Relaxed crystal structures

Ca3Cd2As4 (C2/m), relaxed in r2SCAN+rVV10:
{"group": "C2/m", "cell": {"a": 15.583, "b": 4.328, "c": 6.895, "beta": 112.85}, "sites": [["Ca", "2a", 0, 0, 0], ["Ca", "4i", 0.1418, 0, 0.5703], ["Cd", "4i", 0.3334, 0, 0.0254], ["As", "4i", 0.21, 0, 0.226], ["As", "4i", 0.4924, 0, 0.6743]]}

CaGaN (P4/nmm), relaxed in r2SCAN+rVV10:
{"group": "P4/nmm", "origin": 2, "cell": {"a": 3.546, "c": 7.484}, "sites": [["Ga", "2c", 0.25, 0.25, 0.0818], ["N", "2c", 0.25, 0.25, 0.3277], ["Ca", "2c", 0.25, 0.25, 0.649]]}

CaC2 (P-3m1), relaxed in r2SCAN+rVV10:
{"group": "P-3m1", "cell": {"a": 4.294, "c": 10.675}, "sites": [["C", "6g", 0.3335, 0, 0], ["Ca", "2d", "1/3", "2/3", 0.2127], ["Ca", "1b", 0, 0, 0.5]]}

CaHgC4 (P6/mmm), relaxed in r2SCAN+rVV10:
{"group": "P6/mmm", "cell": {"a": 4.95, "c": 7.99}, "sites": [["C", "2c", "1/3", "2/3", 0], ["C", "6l", 0.1674, 0.3348, 0], ["Ca", "2e", 0, 0, 0.2876], ["Hg", "2d", "1/3", "2/3", 0.5]]}

CaZnC4 (P6/mmm), relaxed in r2SCAN+rVV10:
{"group": "P6/mmm", "cell": {"a": 4.917, "c": 8.013}, "sites": [["C", "2c", "1/3", "2/3", 0], ["C", "6l", 0.1673, 0.3346, 0], ["Ca", "2e", 0, 0, 0.2909], ["Zn", "2d", "1/3", "2/3", 0.5]]}

KCa2Zn2C6Cl (P3m1), relaxed in r2SCAN+rVV10:
{"group": "P3m1", "cell": {"a": 4.303, "c": 12.51}, "sites": [["C", "6e", 0.3333, -0.0001, 0], ["Ca", "1a", 0, 0, 0.1861], ["Zn", "1b", "1/3", "2/3", 0.338], ["Zn", "1c", "2/3", "1/3", 0.3432], ["Ca", "1a", 0, 0, 0.4916], ["Cl", "1b", "1/3", "2/3", 0.6483], ["K", "1c", "2/3", "1/3", 0.7941]]}

KCa4Hg2GaC16 (P-3m1), relaxed in r2SCAN+rVV10:
{"group": "P-3m1", "cell": {"a": 4.961, "c": 17.177}, "sites": [["K", "1a", 0, 0, 0], ["C", "2d", "1/3", "2/3", 0.1524], ["C", "2d", "1/3", "2/3", 0.8474], ["C", "6i", 0.1671, 0.8329, 0.1527], ["C", "6i", 0.1671, 0.8329, 0.8472], ["Ca", "2c", 0, 0, 0.2926], ["Hg", "2d", "1/3", "2/3", 0.3741], ["Ca", "2d", "1/3", "2/3", 0.5644], ["Ga", "1b", 0, 0, 0.5]]}

KCa4Hg2GaC16 (P3m1), relaxed in r2SCAN+rVV10:
{"group": "P3m1", "cell": {"a": 4.96, "c": 17.111}, "sites": [["K", "1a", 0, 0, 0.001], ["C", "1b", "1/3", "2/3", 0.1538], ["C", "1c", "2/3", "1/3", 0.1533], ["C", "3d", 0.1672, 0.8328, 0.1537], ["C", "3d", 0.8328, 0.1672, 0.1536], ["C", "1b", "1/3", "2/3", 0.8462], ["C", "1c", "2/3", "1/3", 0.8471], ["C", "3d", 0.167, 0.833, 0.8469], ["C", "3d", 0.8329, 0.1671, 0.8473], ["Ca", "1a", 0, 0, 0.289], ["Hg", "1b", "1/3", "2/3", 0.3875], ["Hg", "1c", "2/3", "1/3", 0.3956], ["Ca", "1a", 0, 0, 0.4837], ["Ca", "1b", "1/3", "2/3", 0.5823], ["Ga", "1c", "2/3", "1/3", 0.6099], ["Ca", "1a", 0, 0, 0.7085]]}

KCa4Hg2TlC16 (P-3m1), relaxed in r2SCAN+rVV10:
{"group": "P-3m1", "cell": {"a": 4.968, "c": 17.455}, "sites": [["K", "1a", 0, 0, 0], ["C", "2d", "1/3", "2/3", 0.1498], ["C", "2d", "1/3", "2/3", 0.85], ["C", "6i", 0.1671, 0.8329, 0.1502], ["C", "6i", 0.1671, 0.8329, 0.8497], ["Ca", "2c", 0, 0, 0.2873], ["Hg", "2d", "1/3", "2/3", 0.3702], ["Ca", "2d", "1/3", "2/3", 0.5705], ["Tl", "1b", 0, 0, 0.5]]}

CsCa4Hg2TlC16 (P-3m1), relaxed in r2SCAN+rVV10:
{"group": "P-3m1", "cell": {"a": 4.964, "c": 18.181}, "sites": [["Cs", "1a", 0, 0, 0], ["C", "2d", "1/3", "2/3", 0.1621], ["C", "2d", "1/3", "2/3", 0.8376], ["C", "6i", 0.167, 0.833, 0.1628], ["C", "6i", 0.1669, 0.8331, 0.8371], ["Ca", "2c", 0, 0, 0.2951], ["Hg", "2d", "1/3", "2/3", 0.3753], ["Ca", "2d", "1/3", "2/3", 0.5678], ["Tl", "1b", 0, 0, 0.5]]}

NaCa4Hg2TlC16 (P-3m1), relaxed in r2SCAN+rVV10:
{"group": "P-3m1", "cell": {"a": 4.971, "c": 16.628}, "sites": [["Na", "1a", 0, 0, 0], ["C", "2d", "1/3", "2/3", 0.1347], ["C", "2d", "1/3", "2/3", 0.865], ["C", "6i", 0.1674, 0.8326, 0.1342], ["C", "6i", 0.1674, 0.8326, 0.8657], ["Ca", "2c", 0, 0, 0.2769], ["Hg", "2d", "1/3", "2/3", 0.3637], ["Ca", "2d", "1/3", "2/3", 0.5741], ["Tl", "1b", 0, 0, 0.5]]}

KCa4Hg2TlC16 (C2/m), relaxed in r2SCAN+rVV10:
{"group": "C2/m", "cell": {"a": 8.603, "b": 4.969, "c": 17.403, "beta": 90.06}, "sites": [["K", "2b", 0, 0.5, 0], ["C", "4i", 0.3326, 0, 0.1512], ["C", "4i", 0.3337, 0, 0.8485], ["C", "4i", 0.1667, 0, 0.1488], ["C", "4i", 0.1677, 0, 0.8511], ["C", "8j", 0.083, 0.2505, 0.1504], ["C", "8j", 0.0841, 0.2505, 0.8498], ["Ca", "4i", 0, 0, 0.2862], ["Hg", "4i", 0.3332, 0, 0.3697], ["Ca", "4i", 0.3333, 0, 0.5707], ["Tl", "2c", 0, 0, 0.5]]}

KCa4Hg2TlC16 (P3m1), relaxed in r2SCAN+rVV10:
{"group": "P3m1", "cell": {"a": 4.949, "c": 18.679}, "sites": [["C", "1b", "1/3", "2/3", 0.0001], ["C", "1c", "2/3", "1/3", 0], ["C", "3d", 0.1672, 0.8328, -0.0006], ["C", "3d", 0.8328, 0.1672, -0.0006], ["Ca", "1a", 0, 0, 0.1236], ["Hg", "1b", "1/3", "2/3", 0.2144], ["Hg", "1c", "2/3", "1/3", 0.214], ["Ca", "1a", 0, 0, 0.3056], ["C", "1b", "1/3", "2/3", 0.428], ["C", "1c", "2/3", "1/3", 0.4284], ["C", "3d", 0.1675, 0.8325, 0.4287], ["C", "3d", 0.8325, 0.1675, 0.4289], ["Ca", "1a", 0, 0, 0.555], ["Tl", "1b", "1/3", "2/3", 0.6434], ["Ca", "1c", "2/3", "1/3", 0.7025], ["K", "1a", 0, 0, 0.8545]]}

KCa4Hg2TlC16 (C2/m), relaxed in r2SCAN+rVV10:
{"group": "C2/m", "cell": {"a": 36.911, "b": 4.953, "c": 8.577, "beta": 103.34}, "sites": [["K", "2a", 0, 0, 0], ["K", "2d", 0, 0.5, 0.5], ["Ca", "4i", 0.1383, 0, 0.1098], ["Ca", "4i", 0.2112, 0, 0.503], ["Ca", "4i", 0.2826, 0, 0.9127], ["Ca", "4i", 0.3593, 0, 0.3308], ["Hg", "4i", 0.1891, 0, 0.8515], ["Hg", "4i", 0.3311, 0, 0.6586], ["Tl", "4i", 0.2681, 0, 0.2666], ["C", "4i", 0.0721, 0, 0.9035], ["C", "4i", 0.0734, 0, 0.2391], ["C", "4i", 0.0733, 0, 0.4052], ["C", "4i", 0.0726, 0, 0.7375], ["C", "4i", 0.4261, 0, 0.5946], ["C", "4i", 0.4274, 0, 0.0955], ["C", "4i", 0.4272, 0, 0.2617], ["C", "4i", 0.4269, 0, 0.7614], ["C", "8j", 0.073, 0.2494, 0.6548], ["C", "8j", 0.0731, 0.2505, 0.1555], ["C", "8j", 0.0725, 0.2506, 0.9876], ["C", "8j", 0.0736, 0.2494, 0.4886]]}

CaHgC4 (Fmmm), relaxed in r2SCAN+rVV10:
{"group": "Fmmm", "cell": {"a": 8.573, "b": 4.949, "c": 15.982}, "sites": [["Hg", "8g", 0.3333, 0, 0], ["Ca", "8i", 0, 0, 0.1061], ["C", "16n", 0.1671, 0, 0.2517], ["C", "16l", 0.0838, 0.25, 0.25]]}

CaHgC4 (P6/mmm), relaxed in r2SCAN+rVV10:
{"group": "P6/mmm", "cell": {"a": 4.964, "c": 15.773}, "sites": [["Ca", "1a", 0, 0, 0], ["C", "4h", "1/3", "2/3", 0.138], ["C", "12o", 0.1676, 0.3352, 0.1392], ["Ca", "2e", 0, 0, 0.2839], ["Hg", "4h", "1/3", "2/3", 0.3925], ["Ca", "1b", 0, 0, 0.5]]}
